Relaxed point defects in Cu4Se4K3Na (P4mm)

Each is one defect in a periodic cell, named by the atoms that it adds and removes. Nearby atoms may have rearranged, and its site needn't be the most stable one. Unless it was free, the lattice is the bulk crystal's, which may come from another functional.

One interstitial Cu atom (Cu33K24Na8Se32, charge +1), relaxed in r2SCAN:
97
Lattice="8.449 8.449 0 -8.449 8.449 0 0 0 14.8208" pbc="T T T"
Cu 0.075 2.153 0.039
Cu -4.29 6.263 0.036
Cu -0.009 6.332 0.048
Cu -6.358 8.45 0.047
Cu -4.29 10.628 0.034
Cu -0.01 10.567 0.047
Cu 0.075 14.736 0.04
Cu -2.126 4.226 0.078
Cu 2.115 4.159 0.052
Cu 4.228 6.328 0.051
Cu -2.081 8.45 0.079
Cu 2.11 8.446 0.056
Cu 6.32 8.449 0.083
Cu 4.228 10.569 0.051
Cu -2.116 12.668 0.078
Cu 2.114 12.733 0.052
Se -4.245 8.448 1.425
Se 0.006 4.222 1.506
Se 4.218 4.224 1.512
Se -8.431 8.448 1.455
Se 0.008 8.447 1.48
Se 4.214 8.447 1.482
Se 0.008 12.672 1.512
Se 4.215 12.669 1.517
K -2.103 2.114 2.563
K -6.335 6.346 2.618
K -2.126 6.333 2.557
K 2.107 6.317 2.57
K -6.334 10.549 2.615
K -2.125 10.562 2.559
K 2.107 10.575 2.571
K -2.101 14.78 2.563
K -0.009 8.443 4.842
K 4.227 8.443 4.835
K -4.115 8.45 4.856
K 8.339 8.452 4.891
K -4.169 4.208 5.069
K -0.056 4.231 5.06
K -4.163 12.688 5.061
K -0.051 12.666 5.072
Se 2.125 2.176 6.148
Se 2.109 6.378 6.09
Se 2.11 10.506 6.088
Se 2.127 14.724 6.156
Se -2.129 6.362 6.296
Se 6.354 6.366 6.312
Se -2.129 10.527 6.295
Se 6.353 10.524 6.309
Cu -6.344 8.453 7.048
Cu -1.582 8.445 7.448
Cu 5.755 8.445 7.431
Cu 0.15 1.925 7.615
Cu -2.124 4.228 7.645
Cu 0.152 6.441 7.604
Cu 4.053 6.42 7.616
Cu -4.349 6.662 7.576
Cu 2.108 8.445 7.602
Cu -4.361 10.265 7.592
Cu 0.152 10.448 7.606
Cu 4.056 10.464 7.614
Cu -2.131 12.656 7.647
Cu 0.144 15.019 7.596
Cu 2.111 4.487 7.706
Cu 2.114 12.384 7.714
Se 0.01 4.251 9.026
Se 4.209 4.253 9.032
Se 0.008 12.638 9.022
Se 4.213 12.63 9.031
Se 0.087 8.443 9.181
Se 4.132 8.442 9.188
Se -4.049 8.45 9.22
Se 8.373 8.455 9.173
Cu -6.288 8.456 9.429
Na -2.069 6.313 9.727
Na 6.299 6.332 9.685
Na -2.067 10.573 9.734
Na 6.299 10.563 9.693
Na 2.112 6.381 10.014
Na 2.115 10.513 10.006
Na 2.112 14.289 10.129
Na 2.111 2.61 10.156
K -4.163 4.185 12.325
K -0.063 4.251 12.332
K -0.06 12.646 12.328
K -4.159 12.711 12.328
K -4.21 8.446 12.409
K -0.031 8.447 12.399
K 4.255 8.447 12.404
K 8.433 8.446 12.381
Se 2.112 2.143 13.403
Se 2.112 14.753 13.408
Se -2.093 2.11 13.535
Se -2.132 6.333 13.526
Se 2.11 6.319 13.486
Se -2.131 10.562 13.523
Se 2.11 10.574 13.486
Se -2.091 14.785 13.537

Se in place of one K atom (Cu32K23Na8Se33, charge -1), relaxed in r2SCAN:
96
Lattice="8.449 8.449 0 -8.449 8.449 0 0 0 14.8208" pbc="T T T"
Cu 0.001 6.36 0.047
Cu -0.001 10.549 0.047
Cu -0.006 2.293 0.051
Cu -2.124 4.241 0.101
Cu 2.131 4.249 0.101
Cu -4.205 6.319 0.074
Cu 4.203 6.336 0.076
Cu -6.177 8.448 0.072
Cu -2.1 8.445 0.064
Cu 2.12 8.447 0.067
Cu 6.166 8.446 0.071
Cu -4.207 10.583 0.074
Cu 4.204 10.559 0.074
Cu -2.121 12.647 0.101
Cu 2.122 12.642 0.1
Cu -0.006 14.604 0.052
Se 8.445 8.448 1.239
Se 4.229 4.229 1.548
Se 0.001 4.273 1.536
Se -4.188 8.45 1.53
Se 4.193 8.449 1.547
Se 0.004 8.451 1.489
Se 0 12.625 1.541
Se 4.227 12.667 1.544
K -2.113 6.347 2.644
K 2.109 6.346 2.65
K -2.113 10.549 2.646
K 2.109 10.55 2.649
K -2.067 2.083 2.688
K 2.073 2.085 2.675
K -2.067 14.815 2.688
K 2.073 14.813 2.674
Se -8.432 8.446 3.828
K -4.455 8.45 4.968
K 0.003 8.45 4.95
K 4.452 8.45 4.976
K 0.003 4.053 5.055
K -4.222 4.228 5.064
K 4.228 4.227 5.067
K 0.002 12.849 5.062
Se -2.095 6.391 6.072
Se 2.097 6.39 6.075
Se -2.094 10.509 6.073
Se 2.098 10.512 6.071
Se -2.167 2.225 6.404
Se 2.17 2.222 6.404
Se -2.167 14.679 6.404
Se 2.17 14.681 6.404
Cu 0 1.29 7.006
Cu 0 15.623 6.988
Cu -0.001 6.302 7.54
Cu -6.311 8.452 7.545
Cu 6.31 8.452 7.545
Cu 0.005 10.586 7.541
Cu -4.031 6.389 7.628
Cu 4.034 6.391 7.626
Cu -2.227 8.449 7.561
Cu 2.216 8.455 7.564
Cu -4.034 10.509 7.627
Cu 4.035 10.515 7.628
Cu -2.074 4.487 7.652
Cu 2.073 4.482 7.65
Cu -2.076 12.411 7.653
Cu 2.077 12.416 7.652
Se 0 8.448 8.953
Se -4.224 4.228 9.07
Se 4.225 4.226 9.068
Se 0.001 4.414 9.139
Se -4.206 8.451 9.101
Se 4.206 8.452 9.094
Se 0.001 12.482 9.135
Se 0.001 0.003 9.202
Na -1.989 2.203 9.477
Na 1.991 2.2 9.477
Na -1.985 14.696 9.468
Na 1.987 14.698 9.469
Na -2.065 6.41 9.866
Na 2.066 6.412 9.855
Na -2.064 10.487 9.859
Na 2.066 10.49 9.862
K 0.002 4.218 12.317
K -4.269 8.447 12.307
K 0.002 8.448 12.293
K 4.272 8.446 12.295
K -4.224 12.671 12.299
K 0 12.677 12.314
K 4.224 12.672 12.3
K -8.445 8.446 12.376
Se -2.12 2.12 13.548
Se -2.118 6.339 13.483
Se 2.118 6.342 13.484
Se -2.118 10.554 13.483
Se 2.118 10.552 13.483
Se 2.116 2.124 13.552
Se -2.12 14.773 13.552
Se 2.116 14.769 13.555

Se in place of one K atom (Cu32K23Na8Se33, charge -3), relaxed in r2SCAN:
96
Lattice="8.449 8.449 0 -8.449 8.449 0 0 0 14.8208" pbc="T T T"
Cu -6.148 8.447 -0.001
Cu 6.134 8.448 -0.001
Cu -2.141 4.054 0.113
Cu 2.114 4.064 0.111
Cu -4.392 6.337 0.073
Cu 4.372 6.34 0.086
Cu -0.025 6.479 0.065
Cu -2.01 8.448 0.075
Cu 1.981 8.448 0.081
Cu -0.025 10.417 0.065
Cu -4.392 10.559 0.075
Cu 4.372 10.553 0.085
Cu -2.141 12.839 0.113
Cu 2.112 12.829 0.11
Se 8.441 8.447 0.924
Se 4.212 4.226 1.541
Se -0.018 4.267 1.504
Se -4.221 8.448 1.519
Se 4.199 8.447 1.521
Se -0.018 12.627 1.505
Se 4.212 12.668 1.539
Se -0.018 8.448 1.639
K -2.168 6.324 2.626
K 2.128 6.325 2.62
K -2.167 10.569 2.626
K 2.129 10.569 2.62
K -1.932 1.938 2.692
K 1.917 1.953 2.69
K 1.918 14.941 2.69
K -1.932 14.957 2.692
Se 0.002 16.893 4.34
K -0.023 8.445 4.962
K -0.011 4.115 5.086
K 4.244 4.258 5.054
K -4.597 8.446 5.11
K 4.558 8.447 5.123
K 4.247 12.633 5.052
K -0.011 12.779 5.086
Se -2.105 6.396 6.07
Se 2.096 6.418 6.056
Se -2.105 10.497 6.072
Se 2.095 10.474 6.054
Cu 0.113 1.242 6.369
Cu 0.116 15.654 6.37
Se -2.191 2.267 6.531
Se 2.234 2.355 6.5
Se 2.237 14.538 6.499
Se -2.19 14.627 6.53
Cu 6.775 8.447 7.546
Cu 0.012 6.344 7.551
Cu -2.257 8.445 7.572
Cu 2.167 8.447 7.569
Cu 0.015 10.55 7.55
Cu -2.078 4.496 7.684
Cu 2.049 4.555 7.672
Cu -3.986 6.314 7.688
Cu 3.987 6.34 7.702
Cu -6.563 8.45 7.704
Cu -3.989 10.578 7.687
Cu 3.986 10.551 7.701
Cu 2.05 12.339 7.67
Cu -2.083 12.398 7.683
Se -0.057 8.446 8.979
Se 4.217 4.232 9.148
Se -4.246 8.446 9.061
Se 4.101 8.446 9.12
Se 4.217 12.661 9.148
Se -0.014 4.482 9.179
Se -0.015 12.412 9.177
Se -8.433 8.446 9.287
Na -1.972 2.183 9.5
Na 1.923 2.259 9.499
Na 1.924 14.637 9.496
Na -1.975 14.709 9.502
Na -2.092 6.418 9.89
Na 2.039 6.444 9.901
Na -2.095 10.471 9.884
Na 2.04 10.453 9.901
K 4.208 4.231 12.305
K -0.017 4.294 12.332
K -4.238 8.447 12.272
K -0.014 8.448 12.292
K 4.191 8.446 12.297
K -0.018 12.6 12.33
K 4.207 12.664 12.305
K 8.44 8.446 12.413
Se 2.118 2.148 13.362
Se 6.301 6.3 13.359
Se 6.301 10.594 13.359
Se 2.119 14.745 13.362
Se -2.156 6.336 13.564
Se 2.114 6.335 13.578
Se -2.156 10.559 13.565
Se 2.114 10.56 13.578
Cu -0.012 2.313 14.798
Cu -0.013 14.58 14.797

Se in place of one K atom (Cu32K23Na8Se33, charge -2, atomic moments summing to 0.8 μB), relaxed in r2SCAN:
96
Lattice="8.449 8.449 0 -8.449 8.449 0 0 0 14.8208" pbc="T T T"
Cu -0.006 2.285 0.003
Cu -6.174 8.449 0.023
Cu 6.168 8.448 0.018
Cu -0.005 14.614 0.003
Cu -2.131 4.111 0.112
Cu 2.135 4.113 0.112
Cu -4.345 6.333 0.087
Cu 4.34 6.334 0.085
Cu -0.001 6.409 0.064
Cu -2.069 8.449 0.079
Cu 2.071 8.449 0.079
Cu -0.001 10.495 0.065
Cu -4.343 10.566 0.086
Cu 4.337 10.566 0.084
Cu -2.127 12.791 0.113
Cu 2.131 12.79 0.114
Se 8.442 8.449 1.012
Se 0 4.259 1.514
Se -4.22 8.449 1.529
Se 4.218 8.449 1.53
Se 0 12.642 1.519
Se -4.225 4.225 1.552
Se 4.227 4.227 1.553
Se 0 8.45 1.563
K -2.134 6.341 2.62
K 2.13 6.34 2.621
K -2.134 10.558 2.62
K 2.131 10.559 2.621
K -1.978 1.996 2.711
K 1.975 1.996 2.708
K -1.974 14.908 2.718
K 1.971 14.908 2.715
Se 0.005 0.006 4.269
K 0.005 8.448 4.938
K 0.003 4.124 5.065
K -4.222 4.226 5.054
K -4.521 8.449 5.086
K 4.529 8.449 5.087
K -4.222 12.671 5.054
K 0.003 12.765 5.066
Se -2.094 6.403 6.064
Se 2.1 6.401 6.064
Se -2.094 10.492 6.065
Se 2.1 10.494 6.065
Cu -0.003 15.653 6.339
Cu -0.003 1.246 6.351
Se -2.203 2.285 6.481
Se 2.204 2.278 6.482
Se -2.201 14.612 6.478
Se 2.202 14.618 6.48
Cu 0.004 6.349 7.548
Cu 0.003 10.546 7.549
Cu -6.638 8.447 7.587
Cu -2.213 8.447 7.574
Cu 2.215 8.447 7.576
Cu 6.629 8.447 7.592
Cu -2.054 4.518 7.673
Cu 2.062 4.514 7.671
Cu -3.979 6.334 7.688
Cu 3.986 6.335 7.684
Cu -3.98 10.564 7.688
Cu 3.987 10.563 7.685
Cu -2.055 12.379 7.671
Cu 2.062 12.383 7.67
Se 0.007 8.447 8.987
Se -4.225 4.226 9.113
Se -4.197 8.448 9.078
Se 4.209 8.448 9.071
Se -4.223 12.672 9.113
Se 0 0 9.24
Se 0.003 4.467 9.165
Se 0.003 12.43 9.163
Na -1.948 2.224 9.479
Na 1.949 2.221 9.478
Na -1.948 14.674 9.479
Na 1.949 14.676 9.479
Na -2.056 6.434 9.899
Na 2.068 6.426 9.897
Na -2.055 10.462 9.897
Na 2.067 10.469 9.895
K -4.227 4.228 12.302
K 0.001 4.273 12.33
K -4.229 8.45 12.29
K 4.228 8.45 12.282
K 0 8.45 12.33
K 0.001 12.626 12.329
K -4.225 12.671 12.302
K 0.003 0.001 12.383
Se -2.127 2.135 13.426
Se 2.123 2.137 13.427
Se -2.126 14.764 13.425
Se 2.122 14.763 13.426
Se -2.137 6.334 13.554
Se 2.135 6.335 13.553
Se -2.136 10.566 13.556
Se 2.135 10.565 13.554

Se in place of one Na atom (Cu32K24Na7Se33, charge -3), relaxed in r2SCAN:
96
Lattice="8.449 8.449 0 -8.449 8.449 0 0 0 14.8208" pbc="T T T"
Cu -1.893 4.203 0.026
Cu 0.001 6.076 0.005
Cu 6.54 8.552 0.049
Cu -0.159 2.122 0.144
Cu 4.219 6.152 0.058
Cu -4.069 10.654 0.086
Cu -2.317 12.688 0.052
Cu 2.139 4.395 0.162
Cu -6.37 8.362 0.155
Se -4.214 4.224 1.346
Se -0.014 8.432 1.345
Se -0.021 12.649 1.337
Se 4.241 8.46 1.405
Se -4.211 8.434 1.63
Se -0.01 0.045 1.738
Se -0.007 4.235 1.687
Se 4.258 4.27 1.716
K 2.104 10.554 2.544
K -2.111 6.314 2.571
K 2.089 6.404 2.647
K 6.376 6.377 2.594
K -2.065 10.541 2.577
K 2.07 14.705 2.553
K 2.138 2.149 2.665
K 6.28 10.594 2.693
K -0.066 12.626 4.68
K -0.028 8.375 4.767
K 4.2 8.446 4.82
K 4.172 12.644 4.767
K -4.325 8.257 4.897
K 4.216 4.3 5.244
K 0.117 0.153 5.504
K 0.12 4.061 5.655
Se 2.006 10.53 5.922
Se -2.134 6.298 5.982
Se -2.015 10.501 5.997
Se -2.042 14.853 6.006
Se 6.081 10.581 6.099
Se 2.072 14.577 6.071
Se 2.094 6.504 6.171
Se -6.039 10.522 6.181
Cu -0.053 14.185 7.248
Cu -3.948 9.953 7.326
Cu -4.219 6.089 7.405
Cu 2.002 12.452 7.449
Cu -2.535 4.21 7.493
Cu -0.077 6.688 7.465
Cu 4.305 6.662 7.465
Cu -1.991 8.358 7.457
Cu 6.078 8.492 7.475
Cu 1.998 8.597 7.528
Cu 0.044 10.529 7.482
Cu 3.969 10.597 7.471
Cu -1.864 12.403 7.526
Cu 2.884 3.088 8.377
Cu -6.236 9.211 8.486
Se 8.234 8.498 8.844
Se -3.818 13.055 8.827
Se -0.485 4.51 8.895
Se -4.102 8.103 8.889
Se 4.071 8.57 9.03
Cu 0.53 2.412 9.061
Se -0.071 8.572 9.065
Se 0.034 12.604 9.111
Se 3.98 12.625 9.056
Na 2.071 5.938 9.209
Na 1.959 14.867 9.263
Na 6.183 10.603 9.496
Na -1.949 14.9 9.588
Na -2.364 10.541 9.731
Na -2.226 6.338 9.864
Na 2.052 10.553 9.898
Se -6.11 10.756 10.589
K 0.224 0.271 12.095
K 0.167 4.102 12.155
K 4.17 4.24 12.177
K -4.418 8.604 12.194
K -4.209 4.293 12.293
K -0.019 8.376 12.296
K 4.274 8.381 12.26
K -0.046 12.768 12.34
Se 2.119 10.56 13.224
Se -2.124 2.134 13.463
Se -2.115 6.339 13.458
Se -6.354 6.353 13.53
Se 2.121 6.368 13.537
Se 6.35 6.39 13.536
Se -2.105 10.572 13.455
Se 2.112 2.152 14.007
Cu -4.225 6.564 14.809
Cu -2.328 8.47 14.816
Cu 2.147 8.593 14.817
Cu 0.144 10.535 14.784
Cu 4.124 10.539 14.79
Cu 2.115 12.52 14.817
Cu 0.002 15.217 14.774

K in place of one Se atom (Cu32K25Na8Se31, charge +1), relaxed in r2SCAN:
96
Lattice="8.449 8.449 0 -8.449 8.449 0 0 0 14.8208" pbc="T T T"
Cu -4.172 6.23 0.046
Cu -2.684 8.445 0.022
Cu -2.095 4.334 0.104
Cu 2.087 4.395 0.103
Cu 0.064 6.242 0.107
Cu 4.056 6.395 0.092
Cu 2.192 8.449 0.107
Cu 4.051 10.495 0.094
Cu 0.068 10.65 0.108
Cu -4.175 10.65 0.054
Cu 2.086 12.492 0.107
Cu -2.097 12.564 0.104
K -8.35 8.45 0.669
Se 0.019 8.448 1.439
Se 4.213 4.259 1.492
Se 4.211 12.637 1.493
Se -0.01 4.306 1.712
Se 4.156 8.448 1.689
Se -0.004 12.592 1.709
Se -4.243 8.458 1.895
K 6.32 6.33 2.648
K 2.118 2.182 2.714
K -2.106 6.375 2.686
K -2.102 10.525 2.688
K 6.318 10.567 2.651
K 2.121 14.722 2.711
K 2.092 6.371 2.756
K 2.091 10.524 2.758
K -4.207 4.226 4.921
K -0.002 8.45 4.916
K -4.206 12.675 4.92
K 0.002 4.214 5.134
K 4.254 8.45 5.128
K 0.003 12.689 5.133
K -8.438 8.45 5.157
K -4.233 8.451 5.2
Se -2.125 2.128 6.232
Se 2.13 2.146 6.244
Se -2.094 6.336 6.221
Se 2.119 6.347 6.201
Se 6.321 6.322 6.225
Se -2.093 10.568 6.222
Se 2.119 10.554 6.202
Se 2.127 14.759 6.251
Cu -4.212 6.09 7.547
Cu -0.004 2.085 7.603
Cu -2.28 4.213 7.586
Cu 2.315 4.259 7.578
Cu 4.229 6.162 7.569
Cu 0.03 6.534 7.563
Cu 1.955 8.45 7.588
Cu 6.387 8.444 7.626
Cu -6.378 8.459 7.634
Cu -1.874 8.452 7.571
Cu 0.032 10.366 7.563
Cu 4.227 10.741 7.568
Cu -4.213 10.808 7.551
Cu 2.311 12.642 7.58
Cu -2.275 12.693 7.588
Cu -0.022 14.804 7.606
Se 0.013 4.26 8.941
Se -4.183 8.454 8.9
Se 4.21 8.451 8.94
Se 0.013 12.639 8.945
Se -8.441 8.448 9.086
Se -4.209 4.213 9.226
Se 4.241 4.241 9.226
Se 0.025 8.45 9.216
Na 2.12 2.145 9.641
Na -2.112 6.351 9.634
Na -2.11 10.556 9.632
Na 2.127 14.764 9.634
Na -2.098 2.115 9.665
Na 2.136 6.341 9.71
Na 2.137 10.559 9.712
Na -2.105 14.788 9.681
K -4.17 8.451 12.026
K -0.034 4.332 12.104
K 4.152 8.447 12.104
K -0.034 12.564 12.106
K -8.445 8.45 12.23
K -4.213 4.212 12.387
K -0.048 8.448 12.436
K -4.214 12.679 12.39
Se 2.096 6.357 13.434
Se 2.097 10.538 13.43
Se -2.111 6.377 13.548
Se -2.064 2.078 13.622
Se -6.366 6.381 13.617
Se -6.368 10.515 13.619
Se -2.111 10.52 13.552
Se -2.062 14.818 13.619
Cu 0.021 2.873 14.674
Cu -5.443 8.441 14.705
Cu 5.627 8.447 14.677
Cu 0.023 14.025 14.673

K in place of one Se atom (Cu32K25Na8Se31, charge +3), relaxed in r2SCAN:
96
Lattice="8.449 8.449 0 -8.449 8.449 0 0 0 14.8208" pbc="T T T"
Cu -2.086 4.372 0.097
Cu 2.083 4.369 0.096
Cu -0.002 6.135 0.072
Cu -4.101 6.342 0.064
Cu 4.092 6.351 0.067
Cu -2.362 8.448 0.094
Cu 2.329 8.449 0.097
Cu 4.091 10.549 0.065
Cu -4.104 10.557 0.065
Cu -0.002 10.769 0.073
Cu -2.091 12.535 0.098
Cu 2.084 12.531 0.096
K -8.443 8.449 0.661
Se -0.004 8.45 1.373
Se 4.22 4.227 1.476
Se 4.222 12.673 1.473
Se -0.003 4.244 1.763
Se -4.215 8.451 1.792
Se 4.202 8.451 1.783
Se -0.003 12.66 1.766
K 2.205 2.214 2.689
K 6.235 6.244 2.687
K -2.089 6.372 2.721
K 2.077 6.372 2.722
K -2.089 10.528 2.718
K 2.079 10.529 2.722
K 6.235 10.657 2.681
K 2.207 14.686 2.688
K -4.222 4.225 4.947
K 0.001 8.45 4.897
K -4.219 12.675 4.945
K 0.005 4.26 5.121
K 4.196 8.45 5.13
K -4.191 8.452 5.134
K 0.001 12.641 5.122
K -8.445 8.449 5.202
Se -2.115 2.121 6.144
Se 2.116 2.12 6.16
Se -6.33 6.332 6.153
Se -2.111 6.335 6.226
Se 2.112 6.337 6.226
Se 6.335 6.336 6.163
Se -2.11 10.565 6.228
Se 2.115 10.566 6.228
Cu -4.257 6.18 7.541
Cu 4.253 6.174 7.54
Cu 0 6.589 7.537
Cu 0.002 10.31 7.536
Cu -4.255 10.726 7.541
Cu 4.265 10.711 7.544
Cu -0.012 2.197 7.553
Cu -2.237 4.188 7.57
Cu 2.256 4.197 7.57
Cu -6.272 8.446 7.582
Cu -1.9 8.448 7.574
Cu 1.902 8.45 7.571
Cu 6.276 8.473 7.581
Cu -2.248 12.707 7.57
Cu 2.241 12.712 7.573
Cu 0.009 14.695 7.555
Se 0.002 0.001 8.943
Se 0.005 4.254 8.933
Se -4.191 8.45 8.923
Se 4.198 8.451 8.925
Se 0.003 12.646 8.938
Se -4.221 4.223 9.133
Se -4.221 12.675 9.143
Se 0.002 8.449 9.229
Na -2.09 2.104 9.635
Na 2.094 2.097 9.619
Na -2.122 6.323 9.625
Na 2.127 6.33 9.629
Na -6.344 6.36 9.629
Na 6.346 6.365 9.615
Na -2.118 10.577 9.624
Na 2.125 10.573 9.625
K 0.001 4.317 12.088
K 4.129 8.45 12.086
K -4.129 8.453 12.08
K -0.003 12.584 12.089
K -0.002 0 12.161
K -4.225 4.224 12.356
K 4.224 4.227 12.36
K -0.004 8.452 12.439
Se -2.1 6.356 13.503
Se 2.094 6.355 13.502
Se -2.1 10.546 13.509
Se 2.093 10.545 13.503
Se -6.385 6.388 13.648
Se 2.063 2.062 13.651
Se 6.381 6.389 13.655
Se 6.381 10.512 13.652
Cu -0.002 2.883 14.684
Cu -5.543 8.448 14.695
Cu 5.551 8.45 14.7
Cu 0 14.016 14.684

K in place of one Se atom (Cu32K25Na8Se31, charge -1), relaxed in r2SCAN:
96
Lattice="8.449 8.449 0 -8.449 8.449 0 0 0 14.8208" pbc="T T T"
Cu -0.011 6.226 0.017
Cu -4.249 6.326 0.012
Cu 4.18 6.397 0.025
Cu 2.183 8.55 0.02
Cu -2.126 8.583 0.015
Cu -0.036 10.54 0.002
Cu -4.064 10.604 0.049
Cu -2.135 12.642 0.037
Cu 2.14 12.681 0.029
Cu -2.053 4.464 0.065
Cu 2.054 4.453 0.056
Cu 4.044 10.554 0.069
Cu 0.023 14.581 0.094
Cu -6.193 8.287 0.175
Cu 6.092 8.333 0.166
Se 0.004 8.455 1.38
Se -4.237 4.269 1.504
Se 4.219 4.268 1.494
Se -4.181 8.47 1.501
Se -0.003 12.598 1.486
Se 0.003 16.767 1.464
Se 4.165 8.473 1.597
Se 0.002 4.399 1.763
K -2.072 2.124 2.473
K 2.083 2.119 2.473
K -2.155 6.425 2.63
K 2.135 6.41 2.649
K -2.115 10.572 2.622
K 2.088 10.583 2.623
K -2.114 14.737 2.637
K 2.116 14.732 2.662
K 0.013 16.873 4.727
K 0.001 8.437 4.81
K -4.319 8.422 4.923
K 4.355 8.432 5.004
K 4.311 12.572 5.036
K 0.002 12.69 5.004
K 0.016 4.111 5.147
K -4.27 12.623 5.056
Se -2.067 6.392 5.999
Se 2.078 6.407 5.982
Se 2.079 10.447 6.007
Se -2.085 10.458 6.033
Se 2.174 14.625 6.196
Se -2.07 2.073 6.315
Se -6.329 10.521 6.259
Se -2.115 14.659 6.264
Cu 0.031 15.492 7.345
Cu 0.021 1.109 7.449
Cu -3.99 6.431 7.501
Cu 0.01 6.476 7.535
Cu -2.12 8.416 7.523
Cu 2.118 8.425 7.547
Cu -4.038 10.384 7.536
Cu 0.006 10.571 7.538
Cu 2.063 12.332 7.535
Cu -2.061 4.563 7.636
Cu 3.967 6.417 7.568
Cu -6.373 8.323 7.625
Cu 3.983 10.43 7.602
Cu -2.04 12.364 7.558
Cu 2.076 4.636 7.659
Cu 6.432 8.328 7.732
Se -4.25 12.578 8.911
Se 4.295 12.574 8.925
Se 0.018 4.415 8.995
Se -4.292 8.378 9.043
Se 4.242 8.39 9.026
Se -0.028 8.512 9.002
Se 0.022 12.643 9.049
Na 2.049 2.266 9.32
Na -2.02 2.229 9.392
Na 2.341 14.451 9.357
Na -2.309 14.496 9.454
Na -2.108 10.525 9.845
Na -2.073 6.422 9.855
Na 2.042 6.459 9.904
Na 2.07 10.504 9.87
K 0.186 16.264 10.32
K -0.025 4.208 12.156
K 4.162 4.255 12.248
K -4.166 4.219 12.251
K -4.338 8.538 12.291
K -0.009 8.477 12.295
K 4.367 8.55 12.252
K -0.018 12.714 12.272
K -0.058 0.219 13.067
Se -2.12 10.612 13.348
Se -2.132 6.427 13.426
Se 2.106 6.431 13.423
Se 2.093 10.608 13.387
Se 2.091 14.795 13.41
Se 6.326 6.336 13.492
Se 2.131 2.217 13.708
Se -2.161 2.227 13.771
Cu 0.008 2.822 14.806

K in place of one Se atom (Cu32K25Na8Se31, charge +2, atomic moments summing to 0.5 μB), relaxed in r2SCAN:
96
Lattice="8.449 8.449 0 -8.449 8.449 0 0 0 14.8208" pbc="T T T"
Cu -4.173 6.228 0.047
Cu -2.687 8.445 0.023
Cu -2.099 4.345 0.112
Cu 2.093 4.401 0.111
Cu 0.053 6.238 0.105
Cu 4.052 6.393 0.1
Cu 2.2 8.448 0.113
Cu 4.048 10.499 0.101
Cu -4.175 10.653 0.055
Cu 0.054 10.653 0.105
Cu 2.091 12.488 0.115
Cu -2.098 12.552 0.112
K -8.358 8.449 0.661
Se 0.027 8.448 1.433
Se 4.215 4.256 1.503
Se 4.213 12.64 1.504
Se -0.006 4.302 1.721
Se 4.168 8.448 1.707
Se -0.001 12.597 1.719
Se -4.256 8.457 1.895
K 6.32 6.323 2.647
K 6.319 10.574 2.649
K 2.123 2.186 2.716
K -2.106 6.384 2.689
K -2.1 10.518 2.691
K 2.126 14.717 2.713
K 2.093 6.375 2.76
K 2.091 10.521 2.763
K -4.205 4.226 4.922
K 0.001 8.45 4.914
K -4.204 12.674 4.921
K 0.004 4.223 5.137
K 4.247 8.451 5.129
K 0.006 12.678 5.135
K -8.43 8.45 5.153
K -4.224 8.45 5.2
Se -2.122 2.125 6.219
Se 2.131 2.144 6.239
Se -2.092 6.335 6.225
Se 2.121 6.347 6.207
Se 6.326 6.325 6.215
Se -2.091 10.567 6.224
Se 2.121 10.553 6.207
Se 2.13 14.76 6.244
Cu -4.209 6.089 7.543
Cu -4.21 10.807 7.546
Cu -0.005 2.082 7.592
Cu -2.273 4.212 7.581
Cu 2.303 4.261 7.579
Cu 4.227 6.161 7.56
Cu 0.03 6.543 7.558
Cu 1.954 8.45 7.587
Cu 6.385 8.446 7.618
Cu -6.383 8.458 7.631
Cu -1.879 8.452 7.573
Cu 0.03 10.358 7.557
Cu 4.226 10.742 7.56
Cu 2.301 12.64 7.58
Cu -2.27 12.69 7.582
Cu -0.015 14.813 7.593
Se 0.011 4.253 8.938
Se -4.188 8.453 8.896
Se 4.214 8.45 8.936
Se 0.011 12.647 8.94
Se -8.445 8.45 9.074
Se -4.209 4.211 9.209
Se 4.24 4.242 9.208
Se 0.023 8.451 9.214
Na 2.116 2.146 9.63
Na -2.109 6.35 9.626
Na -2.107 10.557 9.626
Na 2.121 14.761 9.624
Na -2.102 2.11 9.654
Na 2.132 6.344 9.699
Na 2.133 10.556 9.699
Na -2.105 14.79 9.657
K -4.168 8.45 12.028
K -0.029 4.336 12.104
K 4.147 8.447 12.105
K -0.029 12.561 12.105
K -8.446 8.449 12.226
K -4.21 4.209 12.387
K -0.044 8.448 12.439
K -4.21 12.683 12.389
Se 2.098 6.356 13.449
Se 2.098 10.54 13.447
Se -2.06 2.077 13.648
Se -6.369 6.383 13.633
Se -2.112 6.377 13.556
Se -6.37 10.514 13.636
Se -2.112 10.52 13.559
Se -2.059 14.82 13.646
Cu 0.023 2.889 14.676
Cu -5.445 8.441 14.706
Cu 5.609 8.447 14.678
Cu 0.024 14.01 14.674
